Relaxed point defects in Pb3O4 (P42/mbc)

Each is one defect in a periodic cell, named by the atoms that it adds and removes. Nearby atoms may have rearranged, and its site needn't be the most stable one. Unless it was free, the lattice is the bulk crystal's, which may come from another functional.

One Pb vacancy (O48Pb35), relaxed in r2SCAN:
83
Lattice="0 8.9076 6.627 8.9076 0 6.627 17.8153 17.8153 6.627" pbc="T T T"
O 1.159 2.706 1.925
Pb 2.891 3.12 3.127
Pb 5.846 5.888 3.177
O 7.226 6.041 4.938
O 10.417 11.814 4.943
O 6.022 1.567 5.005
Pb 8.617 4.444 4.98
O 2.977 7.438 4.973
Pb 4.482 8.972 5.022
O 9.79 5.438 6.535
Pb 14.731 11.9 6.546
O 7.765 3.43 6.627
Pb 3.219 5.914 6.584
Pb 7.628 7.454 6.635
O 5.367 7.674 6.629
O 12.529 10.127 6.582
O 8.146 12.205 6.649
Pb 12.07 14.772 6.61
Pb 10.207 10.436 6.663
Pb 5.792 11.821 6.707
Pb 16.653 16.399 6.676
O 3.981 10.155 6.781
O 10.526 12.01 8.238
Pb 8.907 13.494 8.235
Pb 8.897 4.38 8.275
O 7.476 5.993 8.319
O 11.78 7.469 8.26
Pb 4.581 8.816 8.332
Pb 13.337 8.985 8.274
O 6.457 10.182 8.258
O 14.879 10.488 8.254
O 16.342 14.886 8.29
O 11.863 16.22 8.302
Pb 13.401 17.745 8.306
O 7.378 12.738 9.748
O 10.138 5.352 9.918
O 14.555 8.207 9.942
Pb 16.353 10.192 9.891
O 16.657 12.514 9.899
O 19.039 14.203 9.949
Pb 14.823 14.555 9.881
Pb 19.363 16.523 9.897
O 14.546 16.874 9.95
O 12.16 18.591 9.944
O 21.212 18.622 9.948
Pb 16.45 19.19 9.896
Pb 10.355 7.659 9.978
O 5.762 8.059 10.006
O 12.145 9.747 9.952
Pb 10.415 16.535 9.972
O 16.555 21.492 10.043
Pb 7.402 10.617 10.063
O 9.937 14.119 10.066
Pb 11.37 11.84 10.263
O 9.265 11.155 10.939
O 14.932 10.511 11.567
Pb 17.818 13.363 11.565
O 16.211 14.797 11.611
O 11.868 16.258 11.618
O 20.781 16.267 11.605
Pb 13.401 17.787 11.599
Pb 22.329 17.751 11.614
O 14.97 19.248 11.616
Pb 17.909 22.318 11.592
O 19.498 20.86 11.654
Pb 16.509 16.417 13.122
O 18.677 14.612 13.19
Pb 19.155 19.327 13.213
O 17.066 21.076 13.232
Pb 12.083 14.841 13.302
O 14.199 16.624 13.298
O 23.206 16.626 13.268
O 21.497 18.957 13.253
O 18.72 23.508 13.282
Pb 23.352 20.801 13.352
O 16.391 15.098 14.911
O 19.409 20.752 14.901
Pb 17.873 22.275 14.9
O 23.744 19.365 14.984
O 20.905 25.078 14.977
Pb 20.838 20.931 16.589
Pb 23.843 23.514 16.628
O 25.316 23.863 18.253
